Relaxed surfaces of V19Te16 (Pm)

Miller indices refer to the conventional cell with roughly a = 13.5 Å, b = 8.1 Å, c = 9.4 Å, beta = 131.2°. A slab's termination, or an adsorbate's site, needn't be the most stable one. Unless it was free, the lattice is the bulk crystal's, which may come from another functional.

A (20-1) slab (32 Te and 38 V atoms, net moment 4.7 μB), relaxed in r2SCAN with the first 35 atoms held:
70
Lattice="8.1546 0 0 0 14.2099 0 0 0 26.043" pbc="T T F"
Te 0 1.408 6.004
Te 4.077 1.398 5.998
Te 2.096 8.521 6.033
Te 6.059 8.521 6.033
V 4.077 6.689 6.818
Te 0 11.836 6.804
Te 4.077 11.853 6.83
V 2.039 13.813 6.816
V 6.116 13.813 6.816
Te 2.038 4.749 6.904
Te 6.116 4.749 6.904
V 0 9.16 7.792
V 4.077 9.226 7.834
V 2.052 2.104 7.87
V 6.103 2.104 7.87
V 0 -0.001 8.374
V 4.077 0.005 8.382
V 2.02 7.11 8.353
V 6.135 7.11 8.353
V 0 4.997 8.835
V 2.022 12.102 8.841
V 6.132 12.102 8.841
V 4.077 4.975 8.85
Te 0 2.369 9.831
Te 4.077 2.356 9.847
Te 2.044 9.481 9.809
Te 6.111 9.481 9.809
V 2.036 0.39 10.049
V 6.119 0.39 10.049
V 4.077 7.499 9.963
V 0 7.525 10.081
Te 2.046 5.611 10.687
Te 6.109 5.611 10.687
Te 0 12.723 10.67
Te 4.077 12.685 10.674
Te 2.052 1.008 12.889
Te 6.103 1.008 12.889
Te 4.077 8.139 12.862
Te 0 8.16 12.896
V 2.037 6.229 13.521
V 6.118 6.229 13.521
V 4.077 13.294 13.525
Te 0 4.237 13.712
Te 4.077 4.252 13.705
Te 2.021 11.354 13.76
Te 6.134 11.354 13.76
V 0 1.6 14.673
V 4.077 1.631 14.655
V 2.055 8.74 14.707
V 6.1 8.74 14.707
V 0 6.611 15.17
V 4.077 6.611 15.163
V 2.022 13.702 15.157
V 6.132 13.702 15.157
V 2.04 4.515 15.679
V 6.115 4.515 15.679
V 0 11.613 15.692
V 4.077 11.593 15.678
Te 2.053 1.877 16.696
Te 6.101 1.877 16.696
V 2.039 7.01 16.72
V 6.115 7.01 16.72
Te 0 8.989 16.725
Te 4.077 8.975 16.736
V 4.077 14.104 16.67
V 0 14.14 16.812
Te 0 5.215 17.553
Te 4.077 5.216 17.552
Te 2.052 12.332 17.563
Te 6.102 12.332 17.563

A (20-1) slab with H added as an adsorbate (1 H, 32 Te and 38 V atoms, net moment 4.8 μB), relaxed in r2SCAN with the first 35 atoms held:
71
Lattice="8.1546 0 0 0 14.2099 0 0 0 26.043" pbc="T T F"
Te 0 5.228 5.999
Te 4.077 5.232 5.997
Te 2.052 12.353 5.981
Te 6.103 12.353 5.981
V 0 14.161 6.733
V 2.039 7.026 6.829
V 6.116 7.026 6.829
Te 0 9.004 6.825
Te 4.077 8.992 6.812
Te 2.052 1.897 6.857
Te 6.102 1.897 6.857
V 4.077 14.124 6.876
V 2.037 4.533 7.873
V 6.118 4.533 7.873
V 0 11.631 7.851
V 4.077 11.611 7.864
V 0 6.625 8.38
V 4.077 6.628 8.381
V 2.021 13.72 8.387
V 6.134 13.72 8.387
V 2.055 8.756 8.842
V 6.1 8.756 8.842
V 0 1.618 8.884
V 4.077 1.647 8.897
Te 4.077 4.276 9.833
Te 2.022 11.377 9.781
Te 6.133 11.377 9.781
Te 0 4.258 9.859
V 2.038 6.242 10.031
V 6.116 6.242 10.031
V 4.077 13.309 10.019
Te 2.055 1.011 10.664
Te 6.099 1.011 10.664
Te 4.077 8.143 10.687
Te 0 8.164 10.653
Te 2.035 5.623 12.873
Te 6.12 5.623 12.873
Te 0 12.737 12.876
Te 4.078 12.698 12.874
V 2.035 0.417 13.504
V 6.12 0.417 13.505
V 0.001 7.547 13.457
V 4.078 7.522 13.586
Te 0 2.411 13.701
Te 4.078 2.396 13.687
Te 2.029 9.504 13.714
Te 6.126 9.504 13.714
V 0 4.989 14.737
V 4.078 5.007 14.708
V 2.02 12.125 14.707
V 6.135 12.125 14.707
V 0 0.031 15.162
V 4.077 0.036 15.154
H 0 7.134 15.243
V 2.05 7.139 15.199
V 6.106 7.139 15.199
V 2.052 2.143 15.666
V 6.103 2.143 15.666
V 0 9.234 15.748
V 4.078 9.265 15.694
Te 2.049 4.781 16.661
Te 6.107 4.781 16.66
V 4.077 6.732 16.729
Te 4.078 11.885 16.713
V 2.039 13.849 16.712
V 6.116 13.849 16.712
Te 0 11.872 16.757
Te 0 1.441 17.534
Te 4.077 1.428 17.54
Te 2.101 8.57 17.504
Te 6.054 8.57 17.504
